Relaxed structures: GaAs0.3125Sb0.6875/In0.3125Al0.6875As on In0.35Ga0.65As(001)

Each layer is strained to the substrate's lattice, and an alloy is one quasirandom cell.

Bulk In0.3125Al0.6875As, strained in its (001) plane (11 Al, 16 As and 5 In atoms), relaxed in r2SCAN+rVV10:
32
Lattice="8.2067 0 0 0 8.2067 0 0 0 11.5636" pbc="T T T"
In 0.008 4.138 0.728
Al 4.1 4.137 0.722
In 0.01 8.169 0.722
In 4.096 8.174 0.717
As 6.057 4.216 2.19
As 2.054 0.003 2.348
As 2.151 4.104 2.258
As 6.156 8.102 2.281
Al 2.067 2.07 3.693
In 6.141 2.076 3.693
Al 2.067 6.139 3.686
Al 6.141 6.137 3.689
As 8.196 6.14 5.063
As 4.115 6.154 5.086
As 0.097 2.06 5.172
As 4.005 2.053 5.195
Al 4.105 4.133 6.504
Al 8.203 4.131 6.502
Al 4.105 8.176 6.506
Al 8.203 8.174 6.504
As 2.052 4.213 7.838
As 6.141 0 7.923
As 6.153 4.102 7.9
As 2.061 8.099 7.861
In 2.072 2.066 9.321
Al 6.134 2.066 9.323
Al 2.068 6.14 9.32
Al 6.136 6.14 9.315
As 0.009 6.153 10.638
As 4.092 6.056 10.729
As 4.202 2.15 10.841
As 8.108 2.051 10.751

A superlattice of the two layers (15 Al, 33 As, 24 Ga, 9 In and 15 Sb atoms), relaxed in r2SCAN:
96
Lattice="8.2067 0 0 0 8.2067 0 0 0 35.6912" pbc="T T T"
Ga 0.03 4.149 0.755
Ga 4.075 4.115 0.817
Ga 0.095 8.159 0.833
Ga 4 8.188 0.918
Sb 6.182 4.124 2.337
Sb 2.026 4.132 2.386
As 2.016 8.157 2.379
Sb 6.181 8.187 2.384
Ga 1.961 1.95 3.802
Ga 6.269 2.076 3.914
Ga 2.04 6.233 3.925
Ga 6.16 6.133 3.995
Sb 4.079 2.05 5.33
As 0.046 2.054 5.343
As 4.076 6.143 5.353
As 0.022 6.152 5.359
Ga 0.004 0.001 6.713
Ga 0.089 4.105 6.782
Ga 4.104 8.109 6.785
Ga 4.005 4.183 6.853
As 2.03 4.122 8.312
Sb 6.167 4.116 8.347
Sb 2.036 8.195 8.324
Sb 6.174 8.192 8.325
Ga 2.046 2.154 9.793
Ga 2.033 6.059 9.815
Ga 6.154 2.03 9.915
Ga 6.17 6.176 9.939
Sb 4.061 2.046 11.449
Sb 0.035 2.035 11.464
Sb 0.04 6.166 11.47
Sb 4.062 6.156 11.457
Ga 4.112 4.096 13.026
Ga 8.195 4.111 13.008
Ga 3.98 0.001 13.085
Ga 0.114 8.191 13.109
Sb 2.04 4.1 14.569
Sb 6.165 4.115 14.606
As 2.056 8.187 14.619
Sb 6.141 8.189 14.585
Ga 1.995 1.968 16.064
Ga 2.065 6.21 16.108
Ga 6.233 2.044 16.158
Ga 6.122 6.154 16.227
As 0.038 2.028 17.53
As 0.032 6.18 17.494
Sb 4.083 2.122 17.632
As 4.051 6.083 17.602
In 0.056 4.125 19.1
In 0.039 8.188 19.146
Al 4.053 4.222 19.207
In 4.071 8.111 19.239
As 6.089 4.226 20.58
As 2.123 4.128 20.742
As 6.186 8.107 20.72
As 2.027 8.203 20.847
In 6.143 2.094 22.116
Al 6.167 6.133 22.119
Al 2.064 2.078 22.159
Al 2.043 6.145 22.178
As 8.183 6.14 23.545
As 4.131 6.153 23.521
As 0.086 2.068 23.624
As 4.017 2.061 23.638
Al 4.113 4.138 24.949
Al 4.114 8.178 24.947
Al 8.2 4.128 24.966
Al 8.199 8.184 24.962
As 2.058 4.213 26.284
As 2.067 8.104 26.308
As 6.14 0.005 26.378
As 6.151 4.103 26.356
In 2.075 2.071 27.776
Al 6.136 2.07 27.775
Al 2.07 6.14 27.767
Al 6.139 6.141 27.763
As 0.008 6.147 29.087
As 8.106 2.057 29.208
As 4.096 6.052 29.174
As 4.21 2.156 29.292
Al 4.113 4.139 30.739
In 0.007 8.166 30.732
In 4.101 8.174 30.714
In 8.2 4.143 30.759
As 6.047 4.218 32.248
As 2.062 0.005 32.339
As 2.16 4.104 32.258
As 6.15 8.09 32.292
In 6.136 2.048 33.723
Al 2.073 2.067 33.682
Al 2.085 6.143 33.668
Al 6.124 6.157 33.74
As 0.028 6.16 35.035
As 4.076 6.175 35.135
As 0.117 2.046 35.16
As 3.985 2.027 35.208
